Relaxed point defects in Zr4SiGe3Ni4 (P-43m)

Each is one defect in a periodic cell, named by the atoms that it adds and removes. Nearby atoms may have rearranged, and its site needn't be the most stable one. Unless it was free, the lattice is the bulk crystal's, which may come from another functional.

Ni in place of one Zr atom (Ge12Ni17Si4Zr15, charge -1, atomic moments summing to 2.8 μB), loosely relaxed in r2SCAN+rVV10:
48
Lattice="5.8249 -5.8249 -5.8249 5.8249 5.8249 -5.8249 5.8249 -5.8249 5.8249" pbc="T T T"
Ge 11.633 -0.014 -8.776
Ni 13.121 -1.501 -7.309
Ni 10.148 1.471 -7.313
Zr 8.705 -2.941 -5.841
Ge 11.629 -2.928 -5.846
Zr 14.559 -2.947 -5.833
Ge 8.715 -0.018 -5.845
Zr 11.634 -0.014 -5.836
Zr 8.701 2.908 -5.832
Ni 7.232 -4.417 -4.415
Ni 13.104 -4.359 -4.361
Ni 10.149 -1.503 -4.367
Ni 7.286 1.448 -4.364
Zr 8.707 -5.844 -2.942
Ge 11.627 -5.842 -2.923
Zr 14.553 -5.834 -2.946
Zr 5.81 -2.94 -2.944
Si 8.718 -2.931 -2.932
Zr 11.632 -2.918 -2.923
Si 14.537 -2.912 -2.908
Ge 5.802 -0.018 -2.933
Zr 8.727 -0.024 -2.922
Ge 11.623 -0.025 -2.901
Zr 5.817 2.908 -2.948
Si 8.74 2.886 -2.909
Ni 13.117 -7.308 -1.497
Ni 10.15 -4.364 -1.501
Ni 7.285 -1.501 -1.5
Ni 4.339 1.471 -1.502
Ni 13.052 -1.437 -1.44
Ni 10.218 1.393 -1.434
Ge 11.635 -8.8 -0.014
Ge 8.725 -5.842 -0.021
Zr 11.632 -5.837 -0.016
Ge 5.8 -2.928 -0.019
Zr 8.725 -2.92 -0.02
Ge 11.621 -2.882 -0.028
Ge 2.873 -0.012 -0.015
Zr 5.815 -0.014 -0.014
Ge 8.747 -0.025 -0.026
Ni 11.649 -0.01 -0.002
Ni 10.214 -1.437 1.395
Ni 10.152 -7.309 1.468
Ni 7.289 -4.36 1.451
Ni 4.341 -1.501 1.471
Zr 8.703 -5.833 2.903
Zr 5.817 -2.945 2.909
Si 8.741 -2.911 2.886

Ni in place of one Ge atom (Ge11Ni17Si4Zr16, charge +2, atomic moments summing to 1.6 μB), relaxed in r2SCAN+rVV10:
48
Lattice="5.8249 -5.8249 -5.8249 5.8249 5.8249 -5.8249 5.8249 -5.8249 5.8249" pbc="T T T"
Ge 11.649 -0.025 -8.744
Ni 10.173 -4.317 -7.306
Ni 10.184 1.459 -7.308
Ni 7.313 4.332 -7.286
Ni 8.753 -5.804 -5.82
Zr 8.735 -2.869 -5.833
Ge 11.651 -2.918 -5.807
Zr 14.56 -2.913 -5.829
Ge 8.737 0.001 -5.829
Zr 11.652 -0.007 -5.83
Ge 5.821 2.896 -5.806
Zr 8.738 2.854 -5.823
Ni 13.122 -4.354 -4.355
Ni 7.298 -4.321 -4.359
Ni 10.183 -1.469 -4.348
Ni 7.293 1.458 -4.348
Zr 8.733 -5.821 -2.928
Ge 11.647 -5.805 -2.92
Zr 14.562 -5.829 -2.917
Si 2.94 -2.929 -2.919
Zr 5.835 -2.931 -2.924
Si 8.767 -2.917 -2.911
Zr 11.668 -2.889 -2.899
Zr 2.914 0.01 -2.913
Ge 5.821 -0.025 -2.916
Zr 8.733 -0.004 -2.916
Zr 5.824 2.899 -2.908
Si 8.717 2.894 -2.915
Ni 7.306 -7.3 -1.483
Ni 13.119 -7.292 -1.485
Ni 10.178 -4.354 -1.48
Ni 7.295 -1.477 -1.472
Ni 10.173 1.472 -1.477
Zr 11.642 -11.642 -0.001
Ge 11.64 -8.741 -0.027
Ge 8.74 -5.825 -0.006
Zr 11.65 -5.831 -0.002
Ge 5.823 -2.931 -0.024
Zr 8.735 -2.918 -0.005
Zr 5.807 0.002 -0.007
Ge 8.733 0 -0.003
Ni 10.173 -7.304 1.476
Ni 7.3 -4.356 1.47
Ni 4.339 -1.503 1.463
Ni 10.178 -1.481 1.467
Ge 5.826 -5.807 2.912
Zr 5.817 -2.898 2.899
Si 8.715 -2.916 2.899

Ni in place of one Ge atom (Ge11Ni17Si4Zr16, charge +3, atomic moments summing to 0.9 μB), relaxed in r2SCAN+rVV10:
48
Lattice="5.8249 -5.8249 -5.8249 5.8249 5.8249 -5.8249 5.8249 -5.8249 5.8249" pbc="T T T"
Zr 8.737 -0.004 -8.733
Ge 11.646 -0.046 -8.74
Ni 13.117 -1.486 -7.298
Ni 10.182 1.465 -7.309
Ni 8.741 -5.799 -5.824
Zr 17.415 -5.821 -5.826
Zr 8.735 -2.874 -5.829
Ge 11.651 -2.926 -5.781
Zr 14.56 -2.915 -5.83
Zr 5.834 -0.005 -5.828
Ge 8.739 -0.001 -5.828
Zr 11.641 -0.004 -5.829
Ge 5.82 2.902 -5.786
Zr 8.734 2.857 -5.826
Ni 7.316 -4.375 -4.378
Ni 4.36 -1.49 -4.36
Ni 7.292 1.463 -4.35
Ni 13.131 -4.345 -4.345
Ni 10.184 -1.474 -4.346
Ni 4.343 4.332 -4.344
Zr 11.615 -8.695 -2.953
Zr 8.736 -5.822 -2.872
Ge 11.649 -5.782 -2.918
Zr 5.857 -2.953 -2.946
Si 2.958 -2.926 -2.921
Si 8.789 -2.922 -2.91
Zr 11.692 -2.867 -2.873
Ge 5.826 -0.047 -2.92
Zr 8.736 -0.001 -2.925
Zr 5.8 2.875 -2.885
Si 8.694 2.902 -2.917
Ni 13.118 -7.298 -1.484
Ni 10.188 -4.345 -1.47
Ni 7.306 -1.487 -1.486
Ni 4.333 1.458 -1.462
Ni 1.511 -1.437 -1.436
Ge 11.643 -8.75 -0.05
Ge 8.739 -5.823 -0.005
Ge 5.823 -2.923 -0.05
Zr 8.734 -2.917 -0.003
Zr 5.868 -0.001 -0.006
Ge 8.735 0.003 -0.003
Ni 4.321 -1.453 1.442
Ni 7.288 -4.345 1.462
Ge 5.826 -5.784 2.91
Zr 8.74 -5.82 2.859
Si 8.694 -2.925 2.902
Ni 4.341 -4.341 4.334

Ni in place of one Si atom (Ge12Ni17Si3Zr16, charge +2, atomic moments summing to 1.6 μB), relaxed in r2SCAN+rVV10:
48
Lattice="5.8249 -5.8249 -5.8249 5.8249 5.8249 -5.8249 5.8249 -5.8249 5.8249" pbc="T T T"
Ge 11.647 -0.015 -8.725
Ni 13.121 -1.488 -7.301
Zr 5.839 -5.808 -5.822
Ge 5.829 -2.897 -5.83
Zr 8.741 -2.902 -5.841
Ge 11.648 -2.928 -5.833
Zr 14.561 -2.916 -5.833
Ge 8.724 -0.001 -5.842
Ni 7.292 -4.39 -4.365
Ni 13.121 -4.348 -4.351
Ni 10.197 -1.415 -4.386
Ni 7.297 1.483 -4.364
Zr 8.74 -5.891 -2.914
Ge 11.651 -5.842 -2.937
Zr 14.562 -5.825 -2.922
Zr 5.811 -2.904 -2.917
Ni 8.756 -2.89 -2.912
Zr 11.64 -2.908 -2.924
Ge 5.817 -0.002 -2.94
Zr 8.738 0.054 -2.925
Zr 5.827 2.909 -2.918
Ni 10.185 -10.17 -1.475
Ni 13.13 -7.303 -1.484
Ni 4.356 -4.352 -1.487
Ni 10.188 -4.4 -1.466
Ni 13.123 -1.479 -1.484
Ni 7.277 -1.422 -1.463
Ni 4.349 1.472 -1.478
Zr 5.832 -5.827 -0.008
Ge 8.724 -5.843 -0.005
Zr 11.65 -5.815 -0.011
Zr 2.915 -2.915 -0.009
Ge 5.826 -2.929 -0.01
Zr 8.735 -2.91 -0.006
Ge 11.648 -2.896 -0.01
Ge 2.936 -0.014 -0.01
Zr 5.833 -0.008 -0.007
Ge 8.763 -0.005 -0.004
Ni 10.176 -7.302 1.469
Ni 7.31 -4.348 1.465
Ni 4.36 -1.486 1.461
Ni 10.177 -1.477 1.466
Si 8.734 -8.735 2.905
Ge 5.829 -5.829 2.923
Zr 8.737 -5.827 2.905
Si 2.914 -2.91 2.904
Zr 5.828 -2.916 2.903
Si 8.741 -2.911 2.904

Ni in place of one Si atom (Ge12Ni17Si3Zr16, charge +3, atomic moments summing to 0.9 μB), loosely relaxed in r2SCAN+rVV10:
48
Lattice="5.8249 -5.8249 -5.8249 5.8249 5.8249 -5.8249 5.8249 -5.8249 5.8249" pbc="T T T"
Ni 10.187 -1.465 -10.173
Ni 13.124 -1.481 -7.302
Ni 10.17 1.466 -7.297
Zr 8.736 -2.916 -5.89
Zr 5.853 -5.795 -5.813
Ge 11.652 -2.949 -5.834
Ge 8.705 0.003 -5.836
Zr 11.627 -0.032 -5.81
Ge 5.829 2.947 -5.828
Ni 7.299 -4.358 -4.362
Ni 13.13 -4.355 -4.364
Ni 10.172 -1.47 -4.36
Ni 7.297 1.482 -4.362
Ge 11.653 -5.818 -2.96
Ge 5.825 0.002 -2.958
Zr 8.734 -5.88 -2.923
Ge 5.822 -5.819 -2.881
Zr 14.56 -5.819 -2.921
Zr 5.768 -2.917 -2.922
Ni 8.741 -2.924 -2.916
Zr 11.697 -2.914 -2.919
Si 14.562 -2.916 -2.919
Zr 8.735 0.06 -2.924
Zr 5.839 2.912 -2.921
Ni 10.181 -10.17 -1.478
Ni 13.121 -7.292 -1.491
Ni 10.176 -4.362 -1.474
Ni 1.482 -1.47 -1.476
Ni 7.314 -1.479 -1.49
Ni 4.362 1.465 -1.491
Zr 8.739 -8.738 -0.014
Ge 11.65 -8.706 -0.011
Ge 8.705 -5.82 -0.004
Zr 11.632 -5.801 -0.027
Zr 2.913 -2.912 0
Ge 5.827 -2.948 -0.005
Ge 2.954 0.005 -0.012
Zr 5.857 -0.037 -0.033
Ge 8.777 0.002 -0.006
Zr 8.739 -2.915 0.054
Ni 10.173 -7.292 1.46
Ni 7.294 -4.359 1.478
Ni 4.359 -1.479 1.463
Ge 5.828 -5.823 2.943
Zr 8.737 -5.831 2.903
Si 2.914 -2.914 2.905
Zr 5.816 -2.912 2.905
Si 8.74 -2.915 2.908

Ni in place of one Si atom (Ge12Ni17Si3Zr16, charge +1, atomic moments summing to 2.3 μB), loosely relaxed in r2SCAN+rVV10:
48
Lattice="5.8249 -5.8249 -5.8249 5.8249 5.8249 -5.8249 5.8249 -5.8249 5.8249" pbc="T T T"
Ge 11.648 -0.013 -8.732
Ni 7.305 -1.477 -7.305
Zr 5.829 -5.814 -5.83
Zr 11.637 -5.807 -5.814
Ge 5.83 -2.905 -5.829
Zr 8.757 -2.904 -5.826
Ge 11.66 -2.911 -5.845
Zr 14.563 -2.917 -5.836
Zr 5.832 0.005 -5.828
Ge 8.739 -0.005 -5.844
Zr 8.738 2.907 -5.831
Ni 7.277 -4.399 -4.382
Ni 4.355 -1.476 -4.356
Ni 10.226 -1.418 -4.411
Ni 7.301 1.469 -4.359
Ni 13.124 -4.342 -4.349
Zr 8.741 -5.873 -2.918
Ge 11.65 -5.84 -2.932
Zr 14.562 -5.827 -2.921
Zr 5.833 -2.902 -2.902
Ni 8.749 -2.866 -2.911
Zr 11.632 -2.91 -2.94
Ge 5.815 -0.005 -2.921
Zr 8.735 -0.01 -2.922
Zr 5.83 2.907 -2.921
Si 8.738 2.9 -2.92
Ni 7.307 -7.308 -1.488
Ni 10.204 -4.405 -1.452
Ni 4.356 -4.346 -1.489
Ni 13.121 -1.478 -1.486
Ni 4.347 1.478 -1.48
Ni 10.181 1.466 -1.48
Ni 7.25 -1.42 -1.432
Zr 5.847 -5.806 -0.024
Ge 8.728 -5.84 -0.007
Ge 5.813 -2.911 0.002
Zr 8.719 -2.908 -0.02
Ge 11.648 -2.903 -0.011
Ge 2.928 -0.014 -0.011
Ge 8.744 -0.006 -0.001
Ni 7.311 -4.342 1.465
Ni 4.347 -1.483 1.472
Ni 10.175 -1.477 1.464
Si 8.738 -8.733 2.905
Ge 5.832 -5.832 2.907
Zr 8.738 -5.827 2.904
Zr 5.825 -2.918 2.904
Si 8.739 -2.908 2.906

One interstitial Ni atom (Ge27Ni37Si9Zr36, charge +2, atomic moments summing to 1.9 μB), relaxed in r2SCAN+rVV10:
109
Lattice="0 -5.8249 -11.6497 -11.6497 0 5.8249 -5.8249 11.6497 0" pbc="T T T"
Ni -4.348 1.471 -10.174
Ni -7.287 4.353 -10.172
Zr -5.827 -2.908 -8.739
Si -2.911 -2.915 -8.737
Ge -5.824 -0.004 -8.739
Zr -2.912 -0.01 -8.738
Si -8.732 2.908 -8.742
Zr -5.835 2.897 -8.734
Zr -8.735 5.827 -8.743
Ge -5.839 5.82 -8.731
Ni -7.301 -4.35 -7.257
Ni -4.347 -1.474 -7.301
Ni -10.211 -1.443 -7.334
Ni -7.302 1.46 -7.294
Ni -10.154 4.327 -7.321
Ni -4.385 4.313 -7.263
Ni -7.296 7.295 -7.297
Zr -8.815 -2.838 -5.909
Zr -11.587 5.761 -5.889
Ge -11.666 -2.908 -5.83
Ge -5.808 -2.895 -5.841
Zr -2.908 -2.911 -5.826
Zr -11.664 0.003 -5.826
Ge -8.744 0.015 -5.831
Zr -5.827 -0.003 -5.822
Ge -2.91 -0.003 -5.825
Zr -14.567 2.91 -5.823
Ge -11.646 2.901 -5.828
Zr -8.733 2.908 -5.822
Ge -5.834 2.903 -5.814
Zr -2.917 2.898 -5.813
Ge -14.577 5.809 -5.841
Ge -8.723 5.824 -5.828
Zr -5.83 5.823 -5.812
Ni -10.123 -4.354 -4.351
Ni -13.121 -1.482 -4.35
Ni -7.301 -1.529 -4.352
Ni -10.179 1.47 -4.353
Ni -10.217 7.301 -4.35
Ni -1.472 -1.478 -4.35
Ni -4.357 1.465 -4.345
Ni -13.126 4.392 -4.348
Ni -7.307 4.354 -4.347
Ni -13.14 7.312 -4.334
Zr -11.653 -2.913 -2.911
Si -8.748 -2.903 -2.902
Ge -11.649 -0.002 -2.915
Zr -8.741 -0.001 -2.913
Ge -5.819 0.019 -2.909
Zr -2.901 0.012 -2.91
Si -14.568 2.887 -2.905
Zr -11.651 2.907 -2.911
Si -8.738 2.912 -2.916
Zr -5.83 2.918 -2.911
Si -2.916 2.917 -2.91
Ge -11.633 5.81 -2.898
Zr -8.737 5.826 -2.91
Ge -5.822 5.828 -2.91
Si -8.71 8.746 -2.907
Zr -5.818 8.736 -2.914
Zr -5.741 -2.836 -2.839
Zr -14.64 5.738 -2.834
Ni -10.177 -1.476 -1.474
Ni -13.124 1.47 -1.477
Ni -7.3 1.468 -1.481
Ni -1.467 1.48 -1.47
Ni -10.173 4.344 -1.473
Ni -4.353 4.351 -1.472
Ni -13.121 7.297 -1.528
Ni -7.297 7.299 -1.477
Ni -4.316 -1.441 -1.442
Zr -11.651 -0.002 0
Ge -8.735 0.001 -0.004
Zr -5.825 0.011 0.004
Ge -2.901 0.013 0.009
Zr -0.002 -0.001 -0.002
Ge -11.65 2.911 -0.005
Zr -8.738 2.91 -0.008
Ge -5.826 2.916 -0.003
Zr -2.92 2.914 0.003
Ge -14.564 5.822 0.016
Zr -11.651 5.822 0
Ge -8.735 5.826 -0.006
Zr -5.827 5.824 0.002
Ge -2.914 5.824 0.001
Ge -17.47 8.737 0
Zr -14.562 8.739 0.001
Ge -11.644 8.745 0.013
Zr -8.724 8.74 0.009
Ge -5.819 8.737 -0.001
Ni -10.174 1.473 1.471
Ni -4.357 1.476 1.481
Ni -7.302 4.345 1.472
Ni -13.131 4.354 1.466
Ni -15.995 7.298 1.47
Ni -10.18 7.301 1.461
Ni -13.123 10.176 1.472
Ge -11.644 0.002 2.91
Zr -8.739 -0.001 2.909
Ge -5.823 0 2.899
Zr -11.663 2.915 2.898
Si -8.745 2.919 2.886
Zr -14.565 5.827 2.918
Ge -11.661 5.836 2.901
Zr -8.741 5.833 2.898
Si -14.558 8.739 2.912
Zr -11.653 8.732 2.908
Ni -16.003 10.172 4.346
Ni -13.128 7.305 4.356

Ge in place of one Ni atom (Ge28Ni35Si9Zr36, charge +4), relaxed in r2SCAN+rVV10:
108
Lattice="0 -5.8249 -11.6497 -11.6497 0 5.8249 -5.8249 11.6497 0" pbc="T T T"
Ni -4.35 1.455 -10.171
Ni -7.286 4.359 -10.163
Zr -5.838 -2.917 -8.738
Si -2.945 -2.919 -8.737
Ge -5.828 -0.021 -8.733
Zr -2.915 -0.016 -8.734
Si -8.736 2.91 -8.733
Zr -5.825 2.868 -8.735
Zr -8.774 5.824 -8.74
Ge -5.906 5.737 -8.65
Ni -7.311 -4.365 -7.288
Ni -10.19 -1.486 -7.292
Ni -4.35 -1.487 -7.298
Ni -7.299 1.465 -7.296
Ni -10.174 4.353 -7.298
Ni -4.362 4.356 -7.306
Ni -7.283 7.282 -7.307
Ge -11.738 -2.826 -5.918
Zr -8.65 -2.821 -5.921
Ge -14.47 5.74 -5.912
Ge -5.788 -2.911 -5.826
Zr -2.898 -2.911 -5.822
Zr -11.649 0.039 -5.825
Ge -8.733 0.033 -5.829
Zr -5.821 -0.002 -5.821
Ge -2.908 -0.002 -5.828
Zr -14.567 2.873 -5.816
Ge -11.646 2.928 -5.834
Zr -8.735 2.92 -5.823
Ge -5.827 2.91 -5.822
Zr -2.916 2.907 -5.824
Zr -11.606 5.832 -5.821
Ge -8.717 5.823 -5.823
Zr -5.817 5.823 -5.78
Ge -10.176 -4.355 -4.354
Ni -13.114 -1.489 -4.364
Ni -1.463 -1.474 -4.351
Ni -10.18 1.484 -4.355
Ni -4.348 1.469 -4.354
Ni -13.132 4.363 -4.366
Ni -10.157 7.3 -4.352
Ni -7.31 -1.49 -4.338
Ni -7.293 4.353 -4.348
Ge -11.648 0.032 -2.92
Zr -8.738 0.041 -2.919
Ge -5.82 0.003 -2.91
Zr -2.911 0.002 -2.917
Si -14.56 2.876 -2.911
Zr -11.65 2.924 -2.917
Si -8.734 2.931 -2.917
Zr -5.824 2.91 -2.914
Si -2.913 2.914 -2.917
Ge -11.613 5.833 -2.914
Zr -8.722 5.828 -2.906
Ge -5.818 5.823 -2.894
Zr -11.604 8.741 -2.914
Si -8.714 8.741 -2.908
Zr -5.821 8.738 -2.899
Zr -11.746 -2.826 -2.825
Si -8.639 -2.822 -2.825
Zr -14.471 5.726 -2.82
Ni -10.16 -1.49 -1.493
Ni -4.342 -1.473 -1.472
Ni -13.126 1.471 -1.484
Ni -7.301 1.476 -1.479
Ni -1.461 1.482 -1.465
Ni -4.354 4.343 -1.471
Ni -10.178 4.358 -1.481
Ni -13.133 7.314 -1.489
Ni -7.291 7.299 -1.464
Zr -5.916 11.56 -0.087
Zr -11.654 -0.001 -0.015
Ge -8.736 0.002 -0.017
Zr -5.836 -0.001 -0.003
Ge -2.943 -0.002 0
Ge -11.652 2.917 -0.022
Zr -8.743 2.918 -0.016
Ge -5.84 2.907 -0.003
Zr -2.953 2.905 0.002
Ge -14.557 5.827 0.032
Zr -11.647 5.83 -0.001
Ge -8.735 5.826 -0.001
Zr -5.832 5.807 0.006
Ge -2.913 5.81 -0.002
Ge -17.464 8.738 0.032
Zr -14.561 8.736 0.038
Ge -11.645 8.743 0
Zr -8.737 8.733 0.005
Ge -5.822 8.703 0.004
Ni -10.181 1.471 1.455
Ni -4.365 1.469 1.477
Ni -7.307 4.342 1.475
Ni -13.125 4.351 1.465
Ni -15.997 7.299 1.488
Ni -10.174 7.297 1.472
Ni -13.126 10.175 1.475
Ge -11.648 0.001 2.878
Zr -8.745 0.004 2.874
Zr -11.652 2.913 2.868
Si -8.741 2.913 2.874
Zr -14.562 5.821 2.923
Ge -11.653 5.828 2.908
Zr -8.742 5.826 2.908
Si -14.554 8.737 2.926
Zr -11.646 8.734 2.908
Ge -11.662 11.642 2.911
Ni -13.122 7.298 4.354
Ni -15.988 10.188 4.368

One interstitial Ni atom (Ge27Ni37Si9Zr36, charge +3, atomic moments summing to 1.3 μB), relaxed in r2SCAN+rVV10:
109
Lattice="0 -5.8249 -11.6497 -11.6497 0 5.8249 -5.8249 11.6497 0" pbc="T T T"
Ni -4.348 1.471 -10.173
Ni -7.288 4.355 -10.171
Zr -5.83 -2.908 -8.74
Si -2.913 -2.919 -8.737
Ge -5.826 -0.007 -8.737
Zr -2.914 -0.009 -8.737
Si -8.733 2.906 -8.742
Zr -5.836 2.898 -8.734
Zr -8.736 5.829 -8.743
Ge -5.841 5.816 -8.73
Ni -7.303 -4.35 -7.256
Ni -4.349 -1.475 -7.299
Ni -10.213 -1.44 -7.335
Ni -7.303 1.462 -7.293
Ni -10.155 4.328 -7.321
Ni -4.386 4.313 -7.262
Ni -7.296 7.296 -7.297
Zr -8.816 -2.833 -5.909
Zr -11.587 5.764 -5.889
Ge -11.668 -2.91 -5.831
Ge -5.812 -2.901 -5.84
Zr -2.908 -2.911 -5.825
Zr -11.666 0.006 -5.825
Ge -8.747 0.014 -5.832
Zr -5.828 0.001 -5.821
Ge -2.911 -0.007 -5.823
Zr -14.567 2.912 -5.822
Ge -11.647 2.899 -5.829
Zr -8.734 2.911 -5.821
Ge -5.835 2.9 -5.812
Zr -2.917 2.9 -5.812
Ge -14.578 5.806 -5.84
Ge -8.723 5.821 -5.828
Zr -5.83 5.826 -5.811
Ni -10.121 -4.353 -4.352
Ni -7.302 -1.529 -4.351
Ni -10.18 1.472 -4.353
Ni -13.122 -1.481 -4.35
Ni -1.472 -1.478 -4.35
Ni -4.358 1.467 -4.345
Ni -13.128 4.395 -4.347
Ni -7.307 4.356 -4.347
Ni -13.144 7.316 -4.333
Ni -10.217 7.302 -4.35
Zr -11.655 -2.913 -2.912
Si -8.748 -2.909 -2.901
Ge -11.65 -0.006 -2.915
Zr -8.741 0.005 -2.914
Ge -5.82 0.017 -2.908
Zr -2.9 0.015 -2.911
Si -14.568 2.883 -2.905
Zr -11.653 2.91 -2.913
Si -8.74 2.911 -2.916
Zr -5.83 2.922 -2.91
Si -2.917 2.915 -2.909
Ge -11.636 5.807 -2.898
Zr -8.737 5.83 -2.91
Ge -5.823 5.826 -2.909
Si -8.71 8.745 -2.905
Zr -5.817 8.738 -2.913
Zr -5.74 -2.833 -2.839
Zr -14.642 5.738 -2.833
Ni -10.175 -1.476 -1.475
Ni -13.124 1.47 -1.477
Ni -7.301 1.47 -1.48
Ni -1.467 1.481 -1.47
Ni -10.175 4.346 -1.474
Ni -4.354 4.353 -1.472
Ni -13.121 7.298 -1.532
Ni -7.297 7.301 -1.477
Ni -4.315 -1.439 -1.441
Zr -11.651 0 -0.001
Ge -8.735 -0.003 -0.004
Zr -5.826 0.014 0.004
Ge -2.902 0.011 0.01
Zr -0.002 0.003 -0.001
Ge -11.652 2.909 -0.006
Zr -8.739 2.912 -0.009
Ge -5.827 2.913 -0.002
Zr -2.921 2.916 0.003
Ge -14.565 5.818 0.018
Zr -11.651 5.826 -0.001
Ge -8.736 5.823 -0.006
Zr -5.828 5.827 0.002
Ge -2.915 5.821 0.002
Ge -17.47 8.733 0
Zr -14.56 8.739 0.003
Ge -11.644 8.744 0.014
Zr -8.724 8.743 0.009
Ge -5.82 8.735 0.001
Ni -10.175 1.474 1.47
Ni -4.358 1.477 1.481
Ni -7.303 4.346 1.472
Ni -13.132 4.356 1.466
Ni -15.995 7.299 1.471
Ni -10.181 7.303 1.461
Ni -13.123 10.177 1.472
Ge -11.645 -0.001 2.91
Zr -8.739 0.003 2.908
Ge -5.824 -0.004 2.899
Zr -11.664 2.918 2.898
Si -8.747 2.918 2.885
Zr -14.566 5.83 2.92
Ge -11.663 5.834 2.901
Zr -8.742 5.836 2.898
Si -14.559 8.737 2.913
Zr -11.654 8.734 2.908
Ni -16.002 10.173 4.347
Ni -13.129 7.306 4.356

One interstitial Ni atom (Ge27Ni37Si9Zr36, charge +4), relaxed in r2SCAN+rVV10:
109
Lattice="0 -5.8249 -11.6497 -11.6497 0 5.8249 -5.8249 11.6497 0" pbc="T T T"
Ni -4.345 1.471 -10.171
Ni -7.286 4.356 -10.17
Zr -5.827 -2.906 -8.743
Si -2.915 -2.917 -8.738
Ge -5.825 -0.006 -8.738
Zr -2.914 -0.014 -8.738
Si -8.735 2.908 -8.74
Zr -5.838 2.892 -8.732
Zr -8.738 5.83 -8.747
Ge -5.845 5.809 -8.723
Ni -4.351 -1.477 -7.298
Ni -10.214 -1.443 -7.336
Ni -7.306 1.459 -7.291
Ni -10.158 4.332 -7.318
Ni -4.389 4.313 -7.261
Ni -7.297 7.294 -7.297
Ni -7.305 -4.351 -7.243
Ge -5.802 -2.886 -5.85
Zr -8.823 -2.834 -5.92
Ge -14.594 5.8 -5.853
Zr -11.583 5.767 -5.895
Ge -11.67 -2.904 -5.837
Zr -2.905 -2.908 -5.829
Zr -11.67 0.004 -5.826
Ge -8.754 0.014 -5.837
Zr -5.831 -0.002 -5.82
Ge -2.911 -0.005 -5.825
Zr -14.57 2.906 -5.824
Ge -11.645 2.903 -5.833
Zr -8.733 2.91 -5.82
Ge -5.836 2.899 -5.813
Zr -2.919 2.894 -5.811
Ge -8.722 5.816 -5.833
Zr -5.831 5.826 -5.807
Ni -10.096 -4.353 -4.353
Ni -13.122 -1.484 -4.351
Ni -1.473 -1.48 -4.351
Ni -10.181 1.47 -4.356
Ni -10.234 7.303 -4.351
Ni -7.307 -1.558 -4.348
Ni -4.362 1.464 -4.343
Ni -13.129 4.416 -4.348
Ni -7.308 4.356 -4.348
Ni -13.147 7.31 -4.328
Zr -11.663 -2.913 -2.912
Si -8.766 -2.902 -2.884
Ge -11.653 -0.005 -2.914
Zr -8.746 0.006 -2.913
Ge -5.817 0.018 -2.902
Zr -2.9 0.017 -2.913
Si -14.573 2.882 -2.901
Zr -11.652 2.903 -2.912
Si -8.739 2.913 -2.915
Zr -5.832 2.922 -2.91
Si -2.921 2.918 -2.909
Ge -11.622 5.798 -2.887
Zr -8.73 5.828 -2.911
Ge -5.821 5.827 -2.908
Zr -5.815 8.735 -2.915
Si -8.705 8.753 -2.898
Zr -5.729 -2.833 -2.834
Zr -14.65 5.725 -2.825
Ni -13.121 7.295 -1.559
Ni -10.174 -1.482 -1.479
Ni -13.127 1.47 -1.48
Ni -7.301 1.466 -1.484
Ni -1.467 1.481 -1.47
Ni -10.176 4.346 -1.479
Ni -4.355 4.352 -1.471
Ni -7.297 7.302 -1.478
Ni -4.317 -1.44 -1.442
Zr -11.654 -0.001 -0.001
Ge -8.738 -0.001 -0.005
Zr -5.827 0.014 0.004
Ge -2.905 0.011 0.01
Zr -0.011 0.001 -0.005
Ge -11.653 2.91 -0.007
Zr -8.738 2.909 -0.012
Ge -5.828 2.916 -0.003
Zr -2.925 2.914 0.003
Ge -14.57 5.813 0.021
Zr -11.647 5.822 0.004
Ge -8.736 5.824 -0.007
Zr -5.828 5.826 0.003
Ge -2.918 5.821 0.002
Ge -17.471 8.735 0
Zr -14.561 8.738 0.007
Ge -11.64 8.749 0.013
Zr -8.721 8.742 0.011
Ge -5.82 8.737 0.001
Ni -10.174 1.474 1.469
Ni -4.362 1.475 1.481
Ni -7.304 4.344 1.472
Ni -13.133 4.357 1.462
Ni -15.992 7.296 1.469
Ni -10.182 7.302 1.46
Ni -13.122 10.176 1.47
Ge -11.647 -0.001 2.909
Zr -8.741 -0.001 2.9
Ge -5.823 -0.005 2.897
Zr -11.667 2.916 2.894
Si -8.755 2.924 2.88
Zr -14.564 5.83 2.922
Ge -11.664 5.835 2.901
Zr -8.74 5.837 2.895
Si -14.559 8.738 2.913
Zr -11.654 8.732 2.908
Ni -16 10.174 4.348
Ni -13.127 7.308 4.359
